Relaxed structures: P4/nmm TmOI(001) on I-4 Cu2ZnSnS4(001)

4 cells of TmOI(001) on 2 of Cu2ZnSnS4(001), with [010] along [110]; the film is strained by −1.0% and −1.0% in the plane and +1.2% along its normal. The learned potential PET-MAD placed the film on the substrate, for up to three pairs of terminations. DFT then relaxed up to 6 Å on each side of the interface, with the rest of the substrate held and the rest of the film rigid, and the same atoms of each slab alone.

The interface (20 Cu, 16 I, 16 O, 40 S, 10 Sn, 16 Tm and 10 Zn atoms), relaxed in r2SCAN+rVV10:
128
Lattice="5.3958 5.3958 0 -5.3958 5.3958 0 0 0 57.6" pbc="T T F"
Cu 2.668 2.717 7.044
Zn 0.033 10.752 7.217
S -1.291 3.991 7.604
S 1.276 6.786 7.6
S 1.306 1.464 8
S -1.312 9.31 7.995
Cu -0.228 2.874 9.217
Sn -2.445 5.202 9.192
Sn 2.458 5.595 9.182
Cu 0.237 7.917 9.214
S -1.304 1.371 10.588
S 1.247 4.002 10.585
S -1.238 6.794 10.592
S 1.303 9.428 10.584
Zn -2.701 2.701 11.894
Zn 2.698 2.699 11.865
Cu 0.001 5.392 11.909
Cu 5.391 5.397 11.877
S -1.393 4.125 13.185
S 4.003 4.125 13.185
S -4.003 6.666 13.185
S 1.393 6.666 13.185
Sn 0 2.698 14.577
Cu -2.698 5.396 14.577
Cu 2.698 5.396 14.577
Sn 0 8.094 14.577
S -3.968 4.091 15.969
S 1.427 4.091 15.969
S -1.427 6.701 15.969
S 3.968 6.701 15.969
Zn 0 0 17.269
Cu -2.698 2.698 17.269
Cu 2.698 2.698 17.269
Zn 0 5.396 17.269
S 1.305 1.427 18.569
S -1.305 3.968 18.569
S 1.305 6.823 18.569
S -1.305 9.364 18.569
Cu 0 2.698 19.962
Sn -2.698 5.396 19.962
Sn 2.698 5.396 19.962
Cu 0 8.094 19.962
S -1.27 1.393 21.354
S 1.27 4.003 21.354
S -1.27 6.789 21.354
S 1.27 9.399 21.354
Cu 0 0 22.654
Zn -2.698 2.698 22.654
Zn 2.698 2.698 22.654
Cu 0 5.396 22.654
S -1.393 4.125 23.954
S 4.003 4.125 23.954
S -4.003 6.666 23.954
S 1.393 6.666 23.954
Sn 0 2.698 25.346
Cu -2.698 5.396 25.346
Cu 2.698 5.396 25.346
Sn 0 8.094 25.346
S -3.968 4.091 26.738
S 1.427 4.091 26.738
S -1.427 6.701 26.738
S 3.968 6.701 26.738
Zn 0 0 28.034
Cu -2.698 2.698 28.049
Cu 2.698 2.698 28.031
Zn 0 5.396 28.062
S 1.221 1.514 29.31
S -1.222 9.279 29.309
S -1.373 4.018 29.369
S 1.372 6.775 29.369
Sn 2.738 5.232 30.72
Sn -2.739 5.56 30.721
Cu -0.058 2.795 30.805
Cu 0.058 7.999 30.806
S -1.178 1.224 32.129
S 1.168 9.576 32.13
S 1.442 3.843 32.2
S -1.445 6.952 32.2
Cu 0 5.398 32.307
Zn 2.684 8.088 32.523
I 1.344 1.359 35.187
I -1.355 4.045 35.155
I 4.042 4.06 35.187
I 1.347 6.771 35.154
Tm -1.341 1.352 37.068
Tm 1.359 4.043 37.063
Tm -4.064 4.071 37.068
Tm -1.37 6.775 37.063
O -2.703 2.711 38.125
O -0.002 2.711 38.138
O -2.703 5.412 38.135
O -0.005 5.409 38.106
O 2.693 5.406 38.134
O -0.008 8.107 38.138
O -0.005 0.013 38.157
O 2.693 2.711 38.156
Tm 1.344 1.361 39.223
Tm -1.353 4.062 39.199
Tm 4.042 4.061 39.222
Tm 1.342 6.756 39.198
I -1.354 1.362 41.104
I -4.052 4.06 41.104
I 1.344 4.06 41.104
I -1.354 6.758 41.104
I 1.342 1.362 44.389
I -1.356 4.06 44.389
I 4.04 4.06 44.389
I 1.342 6.758 44.389
Tm -1.355 1.364 46.293
Tm -4.053 4.062 46.293
Tm 1.342 4.062 46.293
Tm -1.355 6.76 46.293
O -0.006 0.013 47.418
O -2.704 2.711 47.418
O -0.006 2.71 47.418
O 2.692 2.711 47.418
O -2.704 5.408 47.418
O -0.006 5.409 47.418
O 2.692 5.408 47.418
O -0.006 8.106 47.418
Tm 1.342 1.362 48.548
Tm -1.356 4.06 48.548
Tm 4.04 4.059 48.548
Tm 1.342 6.757 48.548
I -1.355 1.36 50.478
I -4.053 4.057 50.478
I 1.342 4.057 50.478
I -1.355 6.755 50.478

The strained slab of P4/nmm TmOI(001) alone (16 I, 16 O and 16 Tm atoms), relaxed in r2SCAN+rVV10:
48
Lattice="5.3958 5.3958 0 -5.3958 5.3958 0 0 0 28.8" pbc="T T F"
I 1.354 1.355 6.818
I -1.347 4.049 6.818
I 4.032 4.072 6.818
I 1.331 6.767 6.818
Tm -1.355 1.364 8.719
Tm -4.053 4.062 8.719
Tm 1.343 4.062 8.719
Tm -1.355 6.76 8.719
O -0.006 0.015 9.792
O -2.704 2.712 9.792
O -0.006 2.712 9.792
O 2.692 2.713 9.792
O -2.704 5.41 9.792
O -0.006 5.41 9.792
O 2.691 5.411 9.792
O -0.007 8.109 9.792
Tm 1.343 1.363 10.866
Tm -1.355 4.061 10.866
Tm 4.04 4.062 10.866
Tm 1.342 6.76 10.866
I -1.356 1.362 12.768
I -4.054 4.06 12.768
I 1.342 4.06 12.768
I -1.356 6.758 12.768
I 1.34 1.363 16.053
I -1.358 4.06 16.053
I 4.038 4.06 16.053
I 1.34 6.758 16.053
Tm -1.357 1.364 17.957
Tm -4.055 4.062 17.957
Tm 1.341 4.062 17.957
Tm -1.357 6.76 17.957
O -0.007 0.013 19.082
O -2.705 2.711 19.082
O -0.008 2.711 19.082
O 2.69 2.711 19.082
O -2.706 5.409 19.082
O -0.007 5.409 19.082
O 2.69 5.409 19.082
O -0.008 8.107 19.082
Tm 1.341 1.362 20.212
Tm -1.357 4.06 20.212
Tm 4.039 4.06 20.212
Tm 1.341 6.758 20.212
I -1.357 1.36 22.142
I -4.055 4.058 22.142
I 1.341 4.058 22.142
I -1.357 6.756 22.142

The interface (20 Cu, 16 I, 16 O, 40 S, 10 Sn, 16 Tm and 10 Zn atoms), relaxed in r2SCAN+rVV10:
128
Lattice="5.3958 5.3958 0 -5.3958 5.3958 0 0 0 60.48" pbc="T T F"
Sn -2.011 4.812 7.82
Cu -0.123 2.827 8.739
S 1.45 4.235 8.938
S 3.944 6.588 8.939
S -4.053 4.078 9.039
S -1.204 6.821 9.021
Zn 2.673 2.724 10.11
Cu 0.039 0.102 10.21
Zn 2.616 7.963 10.194
Cu -0.026 5.345 10.272
S -1.45 4.073 11.625
S 4.023 4.155 11.555
S 1.371 6.588 11.645
S -3.949 6.685 11.61
Sn -0.009 8.102 12.935
Sn 0.007 2.693 12.952
Cu -2.689 5.389 12.994
Cu 2.738 5.356 12.988
S -3.968 4.091 14.386
S 1.427 4.091 14.386
S -1.427 6.701 14.386
S 3.968 6.701 14.386
Zn 0 0 15.686
Cu -2.698 2.698 15.686
Cu 2.698 2.698 15.686
Zn 0 5.396 15.686
S 1.305 1.427 16.985
S -1.305 3.968 16.985
S 1.305 6.823 16.985
S -1.305 9.364 16.985
Cu 0 2.698 18.378
Sn -2.698 5.396 18.378
Sn 2.698 5.396 18.378
Cu 0 8.094 18.378
S -1.27 1.393 19.77
S 1.27 4.003 19.77
S -1.27 6.789 19.77
S 1.27 9.399 19.77
Cu 0 0 21.07
Zn -2.698 2.698 21.07
Zn 2.698 2.698 21.07
Cu 0 5.396 21.07
S -1.393 4.125 22.37
S 4.003 4.125 22.37
S -4.003 6.666 22.37
S 1.393 6.666 22.37
Sn 0 2.698 23.762
Cu -2.698 5.396 23.762
Cu 2.698 5.396 23.762
Sn 0 8.094 23.762
S -3.968 4.091 25.155
S 1.427 4.091 25.155
S -1.427 6.701 25.155
S 3.968 6.701 25.155
Zn 0 0 26.454
Cu -2.698 2.698 26.454
Cu 2.698 2.698 26.454
Zn 0 5.396 26.454
S 1.305 1.427 27.754
S -1.305 3.968 27.754
S 1.305 6.823 27.754
S -1.305 9.364 27.754
Cu -0.008 2.689 29.044
Sn 2.692 5.395 29.118
Sn -2.696 5.392 29.238
Cu 0.021 8.111 29.188
S -1.226 1.398 30.422
S 1.219 3.99 30.404
S -1.205 6.82 30.64
S 1.25 9.354 30.691
Zn 2.683 2.826 31.783
Cu 0.082 5.329 31.925
Cu 5.259 5.377 31.872
Zn 2.756 7.923 31.863
S 1.193 1.54 33.098
S 3.486 4.629 33.142
S 1.912 6.112 33.146
S -1.331 3.957 33.186
Cu -2.616 5.604 33.502
Sn 0.821 3.64 34.51
I 0.839 1.063 37.241
I -1.87 3.768 37.25
I 3.562 3.764 37.255
I 0.842 6.474 37.25
Tm 0.846 3.771 39.148
Tm -1.849 6.469 39.15
Tm 3.54 6.466 39.149
Tm 0.842 9.16 39.154
O -0.504 2.42 40.218
O 2.193 2.42 40.219
O -3.202 5.119 40.218
O -0.503 5.117 40.221
O 2.193 5.117 40.221
O 4.891 5.118 40.222
O -0.505 7.814 40.23
O 2.194 7.814 40.224
Tm 0.845 1.071 41.293
Tm -1.853 3.769 41.293
Tm 3.541 3.769 41.296
Tm 0.845 6.465 41.298
I 0.845 3.768 43.189
I -1.853 6.466 43.189
I 3.543 6.466 43.189
I 0.845 9.164 43.189
I 0.843 1.071 46.474
I -1.855 3.769 46.474
I 3.541 3.769 46.474
I 0.843 6.467 46.474
Tm 0.843 3.77 48.378
Tm -1.855 6.468 48.378
Tm 3.541 6.468 48.378
Tm 0.843 9.166 48.378
O -0.505 2.419 49.503
O 2.193 2.419 49.503
O -3.203 5.117 49.503
O -0.505 5.117 49.503
O 2.193 5.117 49.503
O 4.891 5.117 49.503
O -0.505 7.815 49.503
O 2.193 7.815 49.503
Tm 0.843 1.07 50.633
Tm -1.855 3.768 50.633
Tm 3.541 3.768 50.633
Tm 0.843 6.466 50.633
I 0.844 3.766 52.563
I -1.854 6.464 52.563
I 3.541 6.464 52.563
I 0.843 9.162 52.563
